Relaxed structures: I41/amd TiO2(112) on I4/mcm AgAuF4(100)

2 cells of TiO2(112) on 1 of AgAuF4(100), with [11-1] along [010]; the film is strained by +3.0% and +0.9% in the plane and −2.1% along its normal. The learned potential PET-MAD placed the film on the substrate, for up to three pairs of terminations. DFT then relaxed up to 6 Å on each side of the interface, with the rest of the substrate held and the rest of the film rigid, and the same atoms of each slab alone.

The interface (16 Ag, 16 Au, 64 F, 64 O and 32 Ti atoms), relaxed in r2SCAN+rVV10:
192
Lattice="5.6233 0 0 0 10.8029 0 0 0 53.76" pbc="T T F"
F 4.431 1.355 6.516
F 1.191 4.026 6.519
F 1.2 6.756 6.515
F 4.446 9.42 6.519
Au 0.156 5.396 7.41
Au 5.474 10.796 7.408
Ag 2.811 2.695 7.489
Ag 2.811 8.097 7.498
F 0.91 1.361 8.316
F 4.703 4.039 8.318
F 4.717 6.763 8.317
F 0.927 9.444 8.322
F 3.752 1.381 9.37
F 1.873 4.013 9.371
F 1.869 6.78 9.372
F 3.756 9.418 9.375
Au 2.776 0 10.338
Ag 5.623 2.698 10.282
Au 2.847 5.399 10.337
Ag 0.002 8.1 10.28
F 1.805 1.383 11.305
F 3.823 4.02 11.306
F 3.82 6.782 11.304
F 1.8 9.424 11.308
F 4.64 1.384 12.207
F 0.983 4.018 12.207
F 0.983 6.785 12.207
F 4.64 9.419 12.207
Au 0 0 13.19
Ag 2.812 2.701 13.19
Au 0 5.401 13.19
Ag 2.812 8.102 13.19
F 0.983 1.384 14.173
F 4.64 4.018 14.173
F 4.64 6.785 14.173
F 0.983 9.419 14.173
F 3.795 1.384 15.018
F 1.828 4.018 15.018
F 1.828 6.785 15.018
F 3.795 9.419 15.018
Au 2.812 0 16.002
Ag 0 2.701 16.002
Au 2.812 5.401 16.002
Ag 0 8.102 16.002
F 1.828 1.384 16.985
F 3.795 4.018 16.985
F 3.795 6.785 16.985
F 1.828 9.419 16.985
F 4.64 1.384 17.83
F 0.983 4.018 17.83
F 0.983 6.785 17.83
F 4.64 9.419 17.83
Au 0 0 18.813
Ag 2.812 2.701 18.813
Au 0 5.401 18.813
Ag 2.812 8.102 18.813
F 0.983 1.384 19.797
F 4.64 4.018 19.797
F 4.64 6.785 19.797
F 0.983 9.419 19.797
F 3.795 1.384 20.642
F 1.828 4.018 20.642
F 1.828 6.785 20.642
F 3.795 9.419 20.642
Au 2.812 0 21.625
Ag 0 2.701 21.625
Au 2.812 5.401 21.625
Ag 0 8.102 21.625
F 1.828 1.384 22.608
F 3.795 4.018 22.608
F 3.795 6.785 22.608
F 1.828 9.419 22.608
F 4.509 1.377 23.5
F 0.911 4.03 23.52
F 1.117 6.793 23.478
F 4.732 9.427 23.493
Au 0.024 5.508 24.445
Au 5.605 0.084 24.456
Ag 2.726 2.795 24.496
Ag 2.898 8.212 24.467
F 4.832 7.033 25.332
F 0.764 1.591 25.402
F 4.509 4.208 25.373
F 1.122 9.608 25.417
F 2.291 6.962 26.354
F 3.153 1.631 26.494
F 1.291 4.503 26.794
F 4.359 10.062 26.78
Ag 5.366 2.747 27.183
Ag 0.255 8.188 27.249
Au 2.884 5.429 27.429
Au 2.796 0.061 27.605
F 4.588 6.217 27.934
F 1.028 0.674 28.343
F 3.294 3.915 28.603
F 2.643 9.317 28.769
O 5.579 2.867 29.369
O 5.365 8.365 29.415
O 2.475 6.974 29.519
O 2.903 1.561 29.631
Ti 1.185 1.769 30.315
Ti 3.986 2.86 30.349
Ti 3.749 8.197 30.318
Ti 0.957 7.283 30.452
O 1.952 3.083 31.281
O 4.898 1.722 31.418
O 4.654 7.037 31.35
O 1.904 8.453 31.382
O 1.218 0.267 31.562
O 4.01 4.392 31.593
O 1.132 5.716 31.617
O 3.991 9.782 31.564
Ti 5.115 0.244 32.575
Ti 2.275 4.431 32.575
Ti 5.075 5.625 32.622
Ti 2.319 9.866 32.616
O 3.329 0.378 33.507
O 0.489 4.309 33.52
O 3.29 5.755 33.528
O 0.516 9.738 33.52
O 2.592 3.074 33.941
O 5.416 1.587 33.991
O 5.4 7.019 33.957
O 2.609 8.491 33.972
Ti 3.636 1.709 34.873
Ti 0.825 2.983 34.873
Ti 3.636 7.11 34.873
Ti 0.825 8.384 34.873
O 1.87 1.629 35.801
O 4.689 3.05 35.814
O 1.87 7.03 35.801
O 4.689 8.452 35.814
O 3.945 0.363 36.233
O 1.126 4.345 36.219
O 3.945 5.764 36.233
O 1.126 9.746 36.219
Ti 2.177 0.282 37.157
Ti 4.988 4.409 37.157
Ti 2.177 5.684 37.157
Ti 4.988 9.811 37.157
O 0.417 0.349 38.098
O 3.222 4.33 38.085
O 0.417 5.751 38.098
O 3.222 9.731 38.085
O 2.478 1.644 38.503
O 5.296 3.063 38.517
O 2.478 7.046 38.503
O 5.296 8.465 38.517
Ti 0.717 1.709 39.441
Ti 3.529 2.983 39.441
Ti 0.717 7.11 39.441
Ti 3.529 8.384 39.441
O 4.573 1.629 40.369
O 1.769 3.05 40.382
O 4.573 7.03 40.369
O 1.769 8.452 40.382
O 1.025 0.363 40.801
O 3.829 4.345 40.787
O 1.025 5.764 40.801
O 3.829 9.746 40.787
Ti 4.88 0.282 41.725
Ti 2.068 4.409 41.725
Ti 4.88 5.684 41.725
Ti 2.068 9.811 41.725
O 3.132 0.378 42.648
O 0.315 4.312 42.643
O 3.132 5.78 42.648
O 0.315 9.714 42.643
O 5.221 1.628 43.061
O 2.41 3.071 43.066
O 5.221 7.03 43.061
O 2.41 8.472 43.066
Ti 3.446 1.799 43.988
Ti 0.634 2.894 43.988
Ti 3.446 7.2 43.988
Ti 0.634 8.296 43.988
O 1.735 1.616 44.966
O 4.548 3.078 44.966
O 1.735 7.017 44.966
O 4.548 8.48 44.966
O 3.877 0.451 45.279
O 1.066 4.247 45.276
O 3.877 5.852 45.279
O 1.066 9.649 45.276
Ti 1.951 0.055 46.222
Ti 4.762 4.64 46.223
Ti 1.951 5.456 46.222
Ti 4.762 10.042 46.223
O 0.42 0.25 47.185
O 3.233 4.447 47.187
O 0.42 5.651 47.185
O 3.233 9.849 47.187

The strained slab of I41/amd TiO2(112) alone (64 O and 32 Ti atoms), relaxed in r2SCAN+rVV10:
96
Lattice="5.6233 0 0 0 10.8029 0 0 0 32" pbc="T T F"
O 2.522 1.802 7.104
O 5.336 2.96 7.108
O 2.522 7.203 7.104
O 5.336 8.361 7.107
Ti 0.988 1.946 8.062
Ti 3.8 2.809 8.062
Ti 0.988 7.348 8.062
Ti 3.8 8.211 8.062
O 4.656 1.61 9.044
O 4.656 7.012 9.044
O 1.846 3.138 9.052
O 1.845 8.54 9.051
O 1.171 0.38 9.304
O 3.98 4.374 9.304
O 1.171 5.782 9.304
O 3.98 9.775 9.304
Ti 5.099 0.246 10.306
Ti 2.287 4.509 10.306
Ti 5.099 5.648 10.306
Ti 2.287 9.91 10.306
O 3.314 0.39 11.237
O 0.501 4.363 11.233
O 3.314 5.791 11.237
O 0.501 9.764 11.233
O 5.408 1.647 11.65
O 2.6 3.114 11.658
O 5.408 7.048 11.65
O 2.6 8.515 11.658
Ti 3.648 1.74 12.575
Ti 0.837 3.014 12.576
Ti 3.648 7.141 12.575
Ti 0.837 8.416 12.576
O 1.881 1.66 13.503
O 4.7 3.082 13.516
O 1.881 7.062 13.503
O 4.7 8.483 13.516
O 3.956 0.394 13.935
O 1.137 4.376 13.921
O 3.956 5.796 13.935
O 1.137 9.778 13.921
Ti 2.188 0.314 14.86
Ti 5 4.441 14.86
Ti 2.188 5.715 14.86
Ti 5 9.842 14.86
O 0.428 0.381 15.8
O 3.233 4.361 15.787
O 0.428 5.782 15.8
O 3.233 9.762 15.787
O 2.489 1.676 16.206
O 5.308 3.095 16.219
O 2.489 7.077 16.206
O 5.308 8.496 16.219
Ti 0.728 1.74 17.143
Ti 3.54 3.014 17.144
Ti 0.728 7.141 17.143
Ti 3.54 8.416 17.144
O 4.585 1.66 18.072
O 1.78 3.082 18.084
O 4.585 7.062 18.072
O 1.78 8.483 18.084
O 1.036 0.394 18.503
O 3.841 4.376 18.49
O 1.036 5.796 18.503
O 3.841 9.778 18.49
Ti 4.892 0.314 19.428
Ti 2.08 4.441 19.427
Ti 4.892 5.715 19.428
Ti 2.08 9.842 19.427
O 0.327 4.344 20.345
O 0.327 9.745 20.345
O 3.144 0.41 20.351
O 3.144 5.811 20.351
O 5.232 1.659 20.764
O 2.421 3.102 20.768
O 5.232 7.061 20.764
O 2.421 8.504 20.768
Ti 3.457 1.83 21.69
Ti 0.645 2.926 21.69
Ti 3.457 7.232 21.69
Ti 0.645 8.327 21.69
O 1.746 1.647 22.668
O 4.56 3.11 22.669
O 1.746 7.049 22.668
O 4.56 8.511 22.669
O 3.889 0.482 22.981
O 1.077 4.279 22.979
O 3.889 5.883 22.981
O 1.077 9.68 22.979
Ti 1.962 0.086 23.924
Ti 4.774 4.672 23.925
Ti 1.962 5.488 23.924
Ti 4.774 10.073 23.925
O 0.431 0.281 24.888
O 3.244 4.479 24.889
O 0.431 5.683 24.888
O 3.244 9.88 24.889
